Relaxed structures: amorphous SiO2/HfO2 with an oxide layer of 50% Nb and 50% Te

Each slab has the added oxide between SiO2 below and HfO2 above. Learned potentials melted, quenched and relaxed it. DFT then relaxed only its middle, for up to 12 steps.

A slab (Hf24Nb4O114Si24Te4), relaxed in r2SCAN:
170
Lattice="10.5 0 0 0 10.5 0 0 0 30" pbc="T T F"
O 5.556 5.339 5.365
O 2.915 6.08 5.392
O 3.831 10.454 5.405
O 4.749 7.971 5.486
O 6.627 9.704 5.509
O 1.243 9.675 5.64
O 7.293 3.114 5.918
Si 4.431 6.442 5.871
O 9.223 9.119 5.908
Si 5.069 9.499 5.945
O 1.045 4.351 6.026
O 0.517 7.113 6.024
Si 2.395 0.167 6.203
O 1.891 1.73 6.258
O 9.864 2.401 6.329
Si 1.555 5.878 6.282
Si 6.113 4.17 6.364
Si 0.204 8.68 6.416
Si 7.862 9.688 6.586
Si 0.844 2.901 6.763
O 4.822 3.277 6.836
Si 8.362 2.306 6.895
O 8.015 0.734 7.074
O 4.457 6.346 7.485
O 5.171 9.845 7.544
O 6.718 4.893 7.703
O 2.683 10.059 7.69
O 7.599 8.615 7.801
O 1.917 5.953 7.863
O 0.293 8.938 8.023
Si 4.509 2.993 8.416
O 8.348 3.036 8.366
O 0.941 3.118 8.376
Si 3.371 5.82 8.548
Si 4.021 10.445 8.525
O 3.85 1.557 8.615
Si 7.117 3.914 8.946
O 3.652 4.265 8.965
O 5.891 2.909 9.247
Si 7.659 8.478 9.43
Si 0.24 8.63 9.604
O 3.6 6.817 9.774
O 6.774 7.198 9.85
O 4.076 9.741 9.926
Si 0.756 3.144 9.993
O 9.194 8.285 9.964
O 1.044 7.345 10.155
O 7.411 4.735 10.296
O 7.159 9.723 10.334
O 0.8 9.986 10.292
O 1.801 2.003 10.534
O 1.06 4.661 10.482
O 9.832 2.696 10.693
Si 6.779 6.054 11.011
Si 1.122 6.109 11.218
Si 1.436 0.602 11.273
Si 3.929 6.771 11.35
O 5.243 5.843 11.535
Si 4.132 9.792 11.53
O 8.109 1.013 11.918
Si 7.068 10.256 11.883
O 2.75 0.003 12.016
O 5.458 0.072 11.985
O 2.567 6.167 11.998
O 4.185 8.239 11.992
Si 9.452 1.901 12.081
O 10.452 6.303 12.286
O 7.675 6.492 12.252
O 0.297 0.994 12.372
Nb 9.13 7.444 13.098
O 7.413 9.141 13.071
O 10.167 9.087 13.208
O 9.387 2.865 13.371
O 4.117 2.525 13.496
O 6.842 3.72 13.773
O 6.394 0.839 14.177
Te 3.025 3.963 14.224
Te 0.8 9.906 14.546
Nb 5.683 2.483 14.659
O 9.198 6.8 14.677
Te 8.547 3.814 14.815
Nb 6.604 9.553 15.033
O 2.035 2.792 15.283
O 4.517 4.374 15.278
O 0.919 8.239 15.378
O 10.094 0.291 15.582
O 4.891 9.398 15.555
O 1.306 5.349 15.766
O 7.536 2.588 15.88
O 7.166 7.865 15.853
O 9.865 3.046 16.134
O 4.982 1.952 16.319
O 7.649 10.335 16.364
Te 6.235 5.94 16.847
Nb 0.941 6.915 16.833
O 4.764 7.002 16.909
Hf 1.102 3.627 16.954
Hf 9.017 1.35 17.26
O 2.438 7.71 17.442
Hf 4.139 8.903 17.531
O 3.462 0.32 17.577
Si 4.066 1.801 17.638
O 9.852 7.529 17.63
Hf 8.064 8.598 17.639
O 2.988 3.083 17.727
O 0.806 5.252 18.23
O 6.108 9.163 18.153
O 9.425 10.06 18.21
O 0.271 2.17 18.297
O 7.324 6.628 18.288
O 5.586 4.944 18.402
O 7.773 1.645 18.762
O 4.937 2.265 18.934
Hf 3.813 4.273 19.322
O 1.349 9.055 19.351
O 4.109 8.924 19.579
O 2.98 5.994 19.759
O 8.038 8.572 19.787
Hf 10.002 9.139 19.96
Hf 0.924 2.141 20.25
Hf 6.559 2.267 20.162
Hf 6.678 5.54 20.177
Hf 6.117 9.075 20.198
O 2.553 0.938 20.346
O 2.288 3.626 20.322
O 7.713 3.949 20.268
Hf 1.117 5.521 20.279
Hf 2.608 9.591 20.644
O 5.704 0.431 20.823
O 10.345 0.407 20.833
O 10.452 3.892 20.831
O 5.239 4.066 20.771
O 5.634 7.248 20.838
O 0.021 7.251 20.785
O 1.343 2.139 22.439
O 6.593 2.139 22.437
O 1.344 5.639 22.441
O 6.594 5.641 22.439
O 1.347 9.134 22.444
O 6.595 9.137 22.44
O 4.067 2.147 22.633
O 9.316 2.138 22.631
O 4.065 5.65 22.635
O 9.317 5.642 22.635
O 4.067 9.145 22.634
O 9.318 9.139 22.634
Hf 5.182 0.395 22.921
Hf 10.432 0.39 22.922
Hf 5.181 3.898 22.921
Hf 10.432 3.89 22.922
Hf 5.184 7.396 22.923
Hf 10.436 7.391 22.926
Hf 2.596 2.146 24.023
Hf 7.844 2.139 24.021
Hf 2.596 5.646 24.027
Hf 7.847 5.64 24.024
Hf 2.599 9.143 24.028
Hf 7.848 9.139 24.024
O 1.301 0.395 24.396
O 3.742 0.397 24.445
O 6.549 0.393 24.395
O 8.992 0.389 24.446
O 1.3 3.896 24.397
O 3.743 3.897 24.447
O 6.55 3.894 24.395
O 8.992 3.888 24.445
O 1.305 7.39 24.402
O 6.555 7.391 24.397
O 3.748 7.398 24.454
O 8.996 7.391 24.452

A slab (Hf24Nb4O114Si24Te4), relaxed in r2SCAN:
170
Lattice="10.5 0 0 0 10.5 0 0 0 30" pbc="T T F"
O 7.792 6.409 5.329
O 9.318 0.576 5.443
O 5.131 6.697 5.437
O 4.4 3.028 5.519
O 6.5 4.325 5.482
O 0.735 9.336 5.467
O 9.634 3.344 5.613
O 1.735 3.892 5.705
O 2.828 7.731 5.726
O 7.236 1.981 5.768
O 10.344 5.91 5.82
Si 6.416 5.857 5.904
Si 8.843 1.992 6.103
Si 5.953 2.95 6.084
O 9.013 8.357 6.083
Si 0.259 4.372 6.224
Si 9.833 9.723 6.179
Si 9.035 6.769 6.285
Si 2.049 9.017 6.324
Si 3.193 3.701 6.433
O 2.794 10.474 6.432
Si 3.943 6.858 6.54
O 3.531 5.275 6.914
O 6.294 5.914 7.533
O 3.059 2.506 7.555
O 9.304 1.963 7.672
O 5.747 2.725 7.673
Si 2.815 0.906 7.784
O 4.352 7.884 7.776
O 1.593 8.544 7.807
O 9.842 10.011 7.779
O 0.318 4.396 7.851
O 8.743 6.346 7.857
Si 10.226 0.905 8.506
O 1.346 0.961 8.475
Si 7.461 5.685 8.635
O 3.918 0.04 8.67
O 2.344 6.004 8.886
O 7.516 4.09 8.952
Si 4.145 8.944 9.034
Si 6.513 2.797 9.099
Si 0.863 5.285 9.111
Si 1.729 7.539 9.057
O 7.19 1.39 9.534
O 0.285 6.85 9.488
O 7.206 6.774 9.824
O 2.834 8.387 9.905
O 5.435 8.784 9.944
O 9.652 0.797 10.031
O 5.459 3.168 10.254
O 0.855 4.297 10.388
Si 8.123 0.526 10.575
Si 6.761 8.136 10.643
O 7.816 9.416 10.575
Si 5.661 3.792 11.732
O 6.999 4.724 11.754
Te 3.66 6.418 11.801
Si 0.756 4.802 11.945
O 4.256 4.588 11.953
O 7.945 1.102 12.085
O 9.71 5.231 12.104
O 1.784 6.085 12.051
O 6.386 7.644 12.113
O 1.8 8.967 12.678
O 5.928 2.613 12.834
Si 8.276 4.886 12.806
O 1.242 3.753 13.048
Te 0.082 8.573 12.967
Si 7.429 2.068 13.3
O 8.414 3.374 13.408
O 4.079 6.782 13.516
O 7.95 6.117 13.761
O 9.999 10.227 13.861
Hf 6.15 6.92 14.039
O 5.417 9.009 14.245
O 3.415 3.044 14.357
Si 1.867 3.562 14.548
O 5.678 4.929 14.483
O 0.232 7.404 14.46
O 7.33 1.458 14.778
O 0.973 2.349 15.157
Nb 0.077 0.692 15.396
Te 4.978 3.477 15.382
O 1.921 4.88 15.456
Si 10.369 7.068 16.028
O 6.554 7.504 15.97
Nb 5.072 8.992 15.97
O 3.99 7.313 16.081
O 1.225 10.103 16.072
O 9.572 5.671 16.17
O 3.721 10.275 16.231
O 9.48 8.298 16.62
O 9.292 0.935 16.747
O 4.19 4.436 16.747
Nb 2.897 6.017 16.801
O 1.32 7.057 16.805
O 6.588 9.954 16.844
Hf 7.431 1.364 16.872
O 7.159 3.343 17.422
Hf 7.744 8.2 17.493
Hf 9.001 4.768 17.878
Te 2.76 10.066 17.924
O 7.597 6.378 18.25
O 10.345 3.315 18.302
O 4.149 8.739 18.36
O 3.786 1.029 18.464
O 3.271 5.936 18.634
O 10.28 5.917 18.761
O 7.284 1.27 18.907
O 0.803 0.993 19.243
O 7.47 8.749 19.381
Hf 6.429 3.353 19.466
O 4.279 3.256 19.634
O 0.759 8.441 19.717
O 8.07 4.454 19.802
Nb 0.583 2.788 19.931
O 5.721 5.138 20.212
O 1.618 4.542 20.34
Hf 7.427 6.438 20.31
Hf 0.611 6.574 20.345
Hf 3.662 5.029 20.416
Hf 4.171 8.508 20.382
Hf 7.369 0.032 20.486
Hf 4.052 1.295 20.462
O 2.806 9.999 20.503
O 5.376 10.087 20.621
Hf 0.614 10.125 20.677
O 9.634 2.41 20.941
O 9.212 10.059 20.927
O 6.015 2.023 20.99
O 2.282 2.101 21.035
O 9.259 7.017 21.029
O 2.674 7.08 20.956
O 5.777 7.46 21.018
O 0.597 0.739 22.625
O 4.095 0.74 22.625
O 7.596 0.741 22.626
O 0.597 5.99 22.617
O 4.098 5.991 22.617
O 7.599 5.991 22.618
O 0.598 3.266 22.815
O 4.094 3.266 22.812
O 7.596 3.267 22.814
O 0.597 8.518 22.814
O 4.102 8.519 22.814
O 7.601 8.52 22.811
Hf 2.346 2.149 23.107
Hf 5.845 2.151 23.104
Hf 9.346 2.151 23.106
Hf 2.35 7.403 23.097
Hf 5.851 7.403 23.098
Hf 9.348 7.402 23.1
Hf 0.599 4.738 24.202
Hf 4.096 4.739 24.2
Hf 7.597 4.739 24.202
Hf 0.598 9.986 24.208
Hf 4.1 9.986 24.207
Hf 7.599 9.987 24.208
O 2.345 0.779 24.583
O 5.843 0.783 24.581
O 9.349 0.781 24.581
O 2.348 3.589 24.632
O 5.845 3.593 24.626
O 9.346 3.591 24.629
O 2.346 6.031 24.57
O 5.848 6.034 24.572
O 9.35 6.032 24.574
O 2.35 8.837 24.627
O 5.852 8.84 24.63
O 9.346 8.838 24.632

A slab (Hf24Nb4O114Si24Te4), relaxed in r2SCAN:
170
Lattice="10.5 0 0 0 10.5 0 0 0 30" pbc="T T F"
O 3.676 7.601 5.273
O 3.082 10.198 5.407
O 5.307 5.463 5.488
O 2.122 2.226 5.57
O 2.661 4.949 5.564
O 0.123 4.007 5.765
O 5.762 9.239 5.78
Si 3.829 6.07 5.87
O 0.396 0.261 5.998
O 7.866 4.524 6.022
O 7.292 7.121 6.013
Si 4.127 9.036 5.952
Si 1.979 0.696 6.146
O 8.884 2.026 6.123
Si 1.704 3.715 6.126
O 8.358 9.813 6.077
Si 9.169 3.607 6.447
Si 6.698 5.622 6.369
Si 7.172 8.71 6.446
Si 9.377 0.523 6.575
O 3.804 6.419 7.453
O 4.008 9.13 7.569
O 2.336 0.606 7.74
O 1.901 3.538 7.729
O 6.119 5.39 7.921
O 9.402 3.874 8.032
O 7.287 8.563 8.08
O 9.405 0.626 8.202
O 8.967 6.445 8.316
Si 4.685 5.792 8.644
Si 3.455 10.267 8.564
Si 9.754 5.168 8.937
O 0.86 5.498 8.989
Si 8.414 7.812 8.99
O 4.608 0.813 9.087
Si 2.035 4.36 9.105
O 3.624 4.705 9.264
O 9.561 8.882 9.355
Si 9.514 10.475 9.656
O 2.78 9.492 9.803
O 5.03 6.748 9.889
O 1.601 3.535 10.429
O 9.242 4.818 10.399
O 7.814 7.432 10.448
O 0.347 0.26 10.512
O 8.315 0.616 10.537
Si 4.769 1.072 10.697
O 6.11 1.804 11.15
O 3.466 1.91 11.091
Si 3.224 9.323 11.344
Si 4.718 6.819 11.479
O 4.608 10.164 11.511
Si 7.616 1.528 11.693
Si 2.226 2.734 11.669
O 3.466 7.802 11.742
Si 8.916 4.49 11.935
O 8.248 2.997 11.972
Si 7.577 7.258 12.041
Si 0.71 0.253 12.088
O 4.278 5.405 12.081
O 5.982 7.384 12.276
O 2.041 9.847 12.307
O 1.15 1.774 12.401
O 7.998 5.732 12.455
O 10.299 4.442 12.78
O 2.803 3.533 12.926
O 8.204 8.471 12.903
O 7.616 0.611 13.036
O 10.071 10.253 13.082
Si 3.441 4.946 13.389
O 2.13 5.892 13.644
Si 8.566 9.891 13.602
O 10.164 6.839 14.296
Te 0.461 5.229 14.433
Te 3.135 1.404 14.745
O 4.347 4.758 14.67
O 4.114 9.661 15.027
O 1.746 0.189 15.122
Te 2.463 8.626 15.103
O 8.46 9.841 15.221
O 1.819 2.649 15.348
O 6.293 7.152 15.876
O 8.676 4.352 16.005
O 3.679 7.24 15.953
O 6.22 0.393 16.242
Hf 5.141 5.593 16.321
Hf 5.508 8.849 16.413
O 3.755 1.567 16.546
O 5.899 3.571 16.463
O 9.74 1.277 16.638
O 0.856 6.537 16.817
O 1.957 8.861 16.85
Nb 0.987 1.744 16.946
Te 9.54 7.055 16.855
Nb 8.046 0.194 17.004
Nb 5.413 1.974 17.45
Nb 7.803 4.039 17.506
O 7.414 2.015 17.568
O 7.165 9.173 17.757
O 3.957 5.603 17.925
O 1.096 3.235 18.021
Hf 2.618 7.235 17.971
O 4.461 8.551 18.038
O 9.664 8.558 17.995
O 6.486 5.322 18.069
O 1.54 0.535 18.198
O 9.083 5.731 18.189
O 5.235 0.537 18.848
O 8.637 0.37 18.966
O 4.993 3.085 18.961
O 1.702 5.789 19.24
O 8.577 3.56 19.284
O 1.87 8.429 19.53
Hf 4.974 5.249 19.796
O 7.303 7.308 19.82
Hf 8.581 8.869 19.765
Hf 5.14 8.844 19.915
Hf 1.51 3.626 19.974
O 4.297 7.09 20.134
Hf 1.561 0.251 20.168
O 2.794 1.971 20.249
Hf 8.465 5.647 20.186
Hf 8.635 1.796 20.374
O 0.234 2.006 20.372
O 9.757 7.293 20.44
Hf 4.848 1.591 20.483
Hf 1.146 6.968 20.641
O 3.607 10.004 20.729
O 6.749 2.053 20.8
O 3.367 4.438 20.758
O 6.716 4.812 20.797
O 10.44 4.756 20.829
O 6.831 9.656 20.756
O 10.295 9.841 20.789
O 1.585 0.655 22.401
O 5.085 0.658 22.395
O 8.576 0.657 22.397
O 1.587 5.907 22.405
O 5.089 5.909 22.407
O 8.578 5.908 22.409
O 1.589 3.378 22.594
O 5.086 3.381 22.599
O 8.584 3.381 22.597
O 1.588 8.628 22.596
O 5.09 8.627 22.6
O 8.587 8.627 22.596
Hf 3.338 4.494 22.887
Hf 6.835 4.497 22.89
Hf 10.337 4.494 22.886
Hf 3.34 9.742 22.88
Hf 6.837 9.743 22.881
Hf 10.336 9.742 22.882
Hf 1.587 1.905 23.984
Hf 5.085 1.903 23.983
Hf 8.583 1.907 23.983
Hf 1.588 7.157 23.988
Hf 5.089 7.156 23.993
Hf 8.586 7.158 23.992
O 3.339 0.608 24.354
O 6.832 0.61 24.355
O 10.329 0.61 24.353
O 3.334 3.05 24.413
O 6.835 3.052 24.413
O 10.338 3.051 24.406
O 3.337 5.86 24.362
O 6.834 5.861 24.371
O 10.338 5.86 24.36
O 3.338 8.302 24.411
O 6.84 8.305 24.415
O 10.338 8.303 24.411

A slab (Hf24Nb4O114Si24Te4), relaxed in r2SCAN:
170
Lattice="10.5 0 0 0 10.5 0 0 0 30" pbc="T T F"
O 2.317 4.683 5.226
O 4.77 3.497 5.42
O 10.159 4.002 5.389
O 4.715 6.122 5.497
O 7.372 3.883 5.778
Si 3.841 4.795 5.819
O 1.594 2.268 6
Si 1.159 3.825 6.015
O 6.919 7.622 6.03
O 6.469 1.469 6.252
Si 6.066 3.047 6.303
Si 8.874 3.632 6.34
O 2.811 0.039 6.372
O 8.157 9.908 6.373
Si 5.41 7.195 6.507
O 8.982 2.022 6.634
O 4.389 8.449 6.575
O 9.612 7.793 6.787
Si 7.846 0.887 6.929
Si 8.081 8.376 6.914
Si 2.26 1.358 7.149
Si 3.17 9.232 7.266
O 3.602 4.779 7.418
O 1.856 8.238 7.432
O 1.033 4.197 7.601
O 8.996 4.578 7.663
O 5.712 3.369 7.875
Si 0.318 7.854 7.908
O 3.384 2.216 7.961
O 5.585 6.609 8.022
O 1.217 0.791 8.252
Si 4.162 3.597 8.36
O 7.768 0.681 8.515
Si 10.361 4.846 8.515
O 7.567 8.204 8.474
O 3.718 9.927 8.642
O 0.245 6.421 8.681
O 10.392 9.069 8.884
Si 6.301 7.455 9.188
Si 0.594 10.421 9.458
O 5.532 8.765 9.682
O 5.707 0.981 9.788
O 10.188 3.892 9.844
O 4.268 4.364 9.815
Si 4.752 10.171 9.828
Si 7.305 0.957 10.064
O 10.179 1.047 10.162
O 6.318 6.271 10.319
O 8.075 2.314 10.57
Si 9.707 2.531 10.646
O 1.553 9.734 10.557
Si 5.104 5.298 10.895
O 3.939 0.015 11.166
O 7.456 10.352 11.323
O 4.164 6.374 11.775
Si 2.555 10.006 11.787
O 5.688 4.248 11.975
O 5.578 8.568 12.022
O 10.303 2.712 12.154
O 8.13 7.998 12.227
O 2.588 3.376 12.356
Si 7.001 9.199 12.396
O 2.941 8.61 12.54
O 1.842 0.667 12.645
Si 4.331 7.753 12.645
Te 1.373 2.392 13.298
Te 9.249 7.006 13.382
O 4.811 2.092 13.626
Te 4.57 3.937 13.611
O 10.141 8.495 13.991
O 6.807 9.482 13.994
O 4.806 7.654 14.213
O 6.275 3.837 14.717
Te 6.581 1.969 14.944
O 8.199 6.753 14.89
Si 5.616 8.87 15.011
O 2.96 3.432 15.068
O 1.642 10.233 15.099
O 4.583 10.106 15.303
O 1.456 7.395 15.752
Nb 0.201 9.047 15.849
O 8.253 2.398 15.92
O 9.41 10.494 16.023
O 6.324 8.381 16.395
Nb 2.98 10.436 16.405
O 5.633 1.812 16.571
O 3.442 5.657 16.56
Nb 2.748 3.833 16.834
O 1.075 4.622 16.807
Si 2.628 7.038 16.796
Si 8.996 1.324 16.899
O 2.752 1.683 16.86
Nb 7.901 6.648 16.884
O 3.642 8.318 16.906
O 6.505 5.505 16.984
O 9.719 8.115 17.201
O 1.395 9.47 17.356
O 10.393 1.871 17.478
O 9.159 5.554 17.582
O 8.02 1.063 18.201
O 3.981 10.409 18.245
O 4.3 3.764 18.327
Hf 5.212 8.634 18.295
O 1.927 6.899 18.382
Hf 5.776 1.611 18.548
O 7.172 7.324 18.646
Hf 0.468 5.19 18.69
O 1.844 3.45 18.793
O 4.591 6.774 18.77
O 6.817 3.368 18.863
Hf 5.77 5.137 18.904
Hf 0.557 8.582 19.033
O 6.289 10.197 19.025
Hf 0.479 1.91 19.353
O 1.274 0.027 19.456
O 9.923 3.812 19.644
O 10.153 6.746 19.733
O 9.329 9.093 19.841
O 4.312 1.718 20.068
Hf 3.136 0.007 20.227
O 4.192 8.749 20.197
Hf 7.948 10.482 20.208
Hf 8.165 3.264 20.349
Hf 3.25 3.5 20.288
Hf 3.222 6.875 20.316
Hf 8.298 7.205 20.327
O 9.391 1.513 20.466
O 4.481 5.114 20.6
O 1.855 5.255 20.63
O 7.316 5.285 20.57
O 1.75 8.428 20.716
O 6.887 1.69 20.789
O 1.922 1.901 20.861
O 7.078 8.7 20.904
O 2.983 3.462 22.428
O 8.234 3.459 22.432
O 2.979 6.969 22.426
O 8.231 6.958 22.43
O 2.985 10.46 22.424
O 8.237 10.453 22.432
O 0.458 3.462 22.62
O 5.711 3.46 22.625
O 0.455 6.962 22.62
O 5.706 6.96 22.622
O 0.46 10.461 22.619
O 5.711 10.46 22.625
Hf 1.576 1.711 22.909
Hf 6.826 1.709 22.918
Hf 1.572 5.214 22.911
Hf 6.823 5.212 22.916
Hf 1.575 8.712 22.908
Hf 6.824 8.71 22.916
Hf 4.239 3.459 24.012
Hf 9.491 3.459 24.013
Hf 4.236 6.961 24.011
Hf 9.489 6.96 24.012
Hf 4.239 10.459 24.01
Hf 9.493 10.457 24.012
O 0.14 1.709 24.433
O 2.947 1.712 24.381
O 5.387 1.709 24.438
O 8.2 1.712 24.387
O 0.137 5.211 24.435
O 2.943 5.216 24.382
O 5.384 5.211 24.438
O 8.197 5.212 24.386
O 0.139 8.71 24.435
O 2.946 8.716 24.382
O 5.387 8.708 24.438
O 8.197 8.709 24.388

A slab (Hf24Nb4O114Si24Te4), relaxed in r2SCAN:
170
Lattice="10.5 0 0 0 10.5 0 0 0 30" pbc="T T F"
O 1.498 8.148 5.247
O 9.318 9.075 5.349
O 4.139 8.991 5.377
O 6.758 9.815 5.617
O 3.448 6.298 5.667
Si 2.994 7.885 5.85
Si 0.307 8.926 6.038
O 0.81 10.486 6.142
Si 5.265 9.789 6.303
Si 8.231 9.89 6.275
O 5.073 0.924 6.478
O 8.931 0.849 6.667
O 4.364 3.748 6.708
O 0.397 2.699 6.92
Si 3.603 5.219 6.928
Si 0.012 1.104 7.03
Si 4.455 2.186 7.315
O 2.082 4.79 7.359
O 2.952 1.601 7.513
O 2.825 8.132 7.458
O 10.45 8.149 7.457
O 5.263 8.869 7.681
O 8.076 9.159 7.708
Si 1.056 3.74 8.028
O 4.382 6.175 8.036
O 8.307 6.559 8.128
Si 4.171 7.804 8.316
Si 9.045 8.014 8.286
O 0.596 0.721 8.528
O 5.297 2.321 8.714
Si 2.056 1.378 8.846
O 6.665 4.502 8.829
O 10.365 4.466 8.835
O 1.804 2.937 9.237
Si 7.569 5.75 9.356
Si 5.993 3.328 9.747
O 3.961 8.202 9.833
O 9.29 8.307 9.846
O 2.7 0.672 10.126
O 9.391 2.529 10.212
O 6.64 6.756 10.234
Si 9.817 4.089 10.306
O 8.585 5.126 10.463
O 6.902 2.404 10.719
O 4.912 4.051 10.696
O 8.38 0.155 10.822
Si 8.326 1.739 11.136
Si 8.922 9.168 11.16
Si 3.939 8.581 11.387
O 0.254 4.234 11.586
Si 3.137 0.78 11.687
O 2.747 4.825 11.849
Si 6.604 7.227 11.793
O 4.297 10.136 11.768
O 2.42 8.339 11.908
Si 4.015 3.845 12.017
O 7.737 8.381 11.951
O 10.319 9.27 11.972
O 3.609 2.251 12.134
O 5.075 7.688 12.086
O 1.917 0.254 12.668
O 8.691 2.008 12.687
Si 1.333 4.755 12.653
Si 1.276 9.234 12.651
O 6.888 6.033 12.861
O 0.848 6.215 13.14
O 4.841 4.314 13.33
O 1.633 3.735 13.85
Si 6.202 4.96 13.907
O 1.044 8.577 14.128
O 7.244 3.777 14.16
O 9.181 7.376 14.263
Si 0.319 7.111 14.369
O 6.188 8.381 14.444
Nb 8.699 2.604 14.503
O 9.746 4.308 14.732
O 0.022 1.757 14.819
O 7.672 1.259 15.215
Te 1.747 2.385 15.254
O 6.063 5.847 15.277
Nb 7.664 7.331 15.373
Te 4.662 8.834 15.436
O 3.273 5.629 15.726
O 0.542 6.385 15.784
O 5.321 10.369 16.192
O 7.914 8.83 16.346
Nb 9.992 4.873 16.491
O 8.501 6.14 16.619
O 1.317 3.602 16.674
Te 0.37 10.059 16.744
O 8.849 3.29 16.781
Hf 7.296 0.285 16.911
O 1.573 1.005 16.86
O 5.202 3.863 16.927
Nb 4.479 5.59 16.915
O 5.256 7.68 16.859
O 1.786 8.703 16.984
O 9.144 0.5 17.487
O 6.899 1.743 18.381
O 10.321 4.606 18.503
O 3.636 6.897 18.541
O 3.504 4.445 18.579
O 3.57 1.869 18.658
O 6.726 9.666 18.653
O 0.446 9.822 18.697
Hf 1.871 2.95 18.841
Hf 5.267 3.049 18.837
Hf 8.711 2.952 18.836
O 7.042 4.251 18.843
O 7.03 7.074 18.852
O 0.072 7.223 18.882
O 3.648 9.49 18.853
O 0.069 2.121 18.963
Hf 1.936 8.277 18.966
Te 8.787 8.096 19.059
Hf 5.269 8.215 19.079
Hf 3.558 0.423 20.25
Hf 0.088 5.616 20.248
Hf 6.941 0.394 20.257
Hf 0.07 0.547 20.276
Hf 3.53 5.609 20.261
Hf 7.012 5.566 20.294
O 5.318 1.528 20.426
O 8.654 1.464 20.358
O 1.864 1.522 20.455
O 1.752 4.181 20.548
O 1.869 6.726 20.454
O 5.238 6.737 20.523
O 8.792 6.752 20.494
O 5.213 4.189 20.633
O 8.814 9.398 20.598
O 8.859 4.212 20.664
O 1.796 9.473 20.711
O 5.348 9.443 20.761
O 0.048 0.073 22.359
O 3.533 0.066 22.353
O 7.053 0.068 22.358
O 0.05 5.322 22.353
O 3.55 5.318 22.357
O 7.031 5.321 22.358
O 3.542 2.789 22.54
O 7.038 2.795 22.546
O 0.048 8.045 22.546
O 3.546 8.041 22.548
O 0.044 2.799 22.556
O 7.05 8.045 22.556
Hf 1.796 3.912 22.837
Hf 5.288 3.915 22.841
Hf 8.791 3.91 22.839
Hf 1.797 9.163 22.839
Hf 5.296 9.156 22.837
Hf 8.8 9.164 22.845
Hf 0.044 1.327 23.942
Hf 3.54 1.325 23.934
Hf 7.041 1.328 23.936
Hf 0.048 6.579 23.936
Hf 3.546 6.575 23.941
Hf 7.045 6.574 23.942
O 1.792 0.035 24.314
O 5.291 0.034 24.301
O 8.798 0.036 24.316
O 1.798 5.285 24.308
O 5.291 5.283 24.319
O 8.793 5.285 24.305
O 1.798 2.477 24.365
O 5.288 2.475 24.365
O 8.787 2.476 24.364
O 1.796 7.727 24.366
O 5.295 7.725 24.368
O 8.8 7.725 24.368
